Relaxed structures: Ag2HgSiS4

In Ag2HgSiS4, a fraction x of the Ag atoms was replaced by Cu. Every composition used one cell of 8 atoms with 2 of these sites, and the atoms and the lattice relaxed.

Ag2HgSiS4 (I-42m), relaxed in PBEsol (VASP):
{"group": "I-42m", "cell": {"a": 5.54, "c": 11.316}, "sites": [["Ag", "4d", 0, 0.5, 0.25], ["Hg", "2a", 0, 0, 0], ["S", "8i", 0.2171, 0.2171, 0.6156], ["Si", "2b", 0, 0, 0.5]]}

Ag2HgSiS4 (I-42m), relaxed in LDA (GPAW):
{"group": "I-42m", "cell": {"a": 5.493, "c": 11.156}, "sites": [["Ag", "4d", 0, 0.5, 0.25], ["Hg", "2a", 0, 0, 0], ["S", "8i", 0.2183, 0.2183, 0.6166], ["Si", "2b", 0, 0, 0.5]]}

Ag2HgSiS4 (I-42m), relaxed in r2SCANh (VASP):
{"group": "I-42m", "cell": {"a": 5.55, "c": 11.601}, "sites": [["Ag", "4d", 0, 0.5, 0.25], ["Hg", "2a", 0, 0, 0], ["S", "8i", 0.2153, 0.2153, 0.6121], ["Si", "2b", 0, 0, 0.5]]}

CuAgHgSiS4 (I-4), relaxed in r2SCAN (VASP):
{"group": "I-4", "cell": {"a": 5.576, "c": 10.648}, "sites": [["Ag", "2c", 0, 0.5, 0.25], ["Cu", "2d", 0, 0.5, 0.75], ["Hg", "2a", 0, 0, 0], ["S", "8g", 0.1967, 0.2331, 0.6224], ["Si", "2b", 0, 0, 0.5]]}

CuAgHgSiS4 (I-4), relaxed in PBEsol (VASP):
{"group": "I-4", "cell": {"a": 5.525, "c": 10.572}, "sites": [["Ag", "2c", 0, 0.5, 0.25], ["Cu", "2d", 0, 0.5, 0.75], ["Hg", "2a", 0, 0, 0], ["S", "8g", 0.2002, 0.2342, 0.6243], ["Si", "2b", 0, 0, 0.5]]}

CuAgHgSiS4 (I-4), relaxed in LDA (GPAW):
{"group": "I-4", "cell": {"a": 5.472, "c": 10.47}, "sites": [["Ag", "2c", 0, 0.5, 0.25], ["Cu", "2d", 0, 0.5, 0.75], ["Hg", "2a", 0, 0, 0], ["S", "8g", 0.2018, 0.2352, 0.6251], ["Si", "2b", 0, 0, 0.5]]}

CuAgHgSiS4 (I-4), relaxed in r2SCANh (VASP):
{"group": "I-4", "cell": {"a": 5.552, "c": 10.714}, "sites": [["Ag", "2c", 0, 0.5, 0.25], ["Cu", "2d", 0, 0.5, 0.75], ["Hg", "2a", 0, 0, 0], ["S", "8g", 0.1975, 0.233, 0.6212], ["Si", "2b", 0, 0, 0.5]]}

Cu2HgSiS4 (I-42m), relaxed in r2SCAN (VASP):
{"group": "I-42m", "cell": {"a": 5.469, "c": 10.273}, "sites": [["Cu", "4d", 0, 0.5, 0.25], ["Hg", "2a", 0, 0, 0], ["S", "8i", 0.2163, 0.2163, 0.6308], ["Si", "2b", 0, 0, 0.5]]}

Cu2HgSiS4 (I-42m), relaxed in LDA (GPAW):
{"group": "I-42m", "cell": {"a": 5.367, "c": 10.175}, "sites": [["Cu", "4d", 0, 0.5, 0.25], ["Hg", "2a", 0, 0, 0], ["S", "8i", 0.2195, 0.2195, 0.6328], ["Si", "2b", 0, 0, 0.5]]}

Cu2HgSiS4 (I-42m), relaxed in r2SCANh (VASP):
{"group": "I-42m", "cell": {"a": 5.458, "c": 10.314}, "sites": [["Cu", "4d", 0, 0.5, 0.25], ["Hg", "2a", 0, 0, 0], ["S", "8i", 0.2164, 0.2164, 0.6295], ["Si", "2b", 0, 0, 0.5]]}
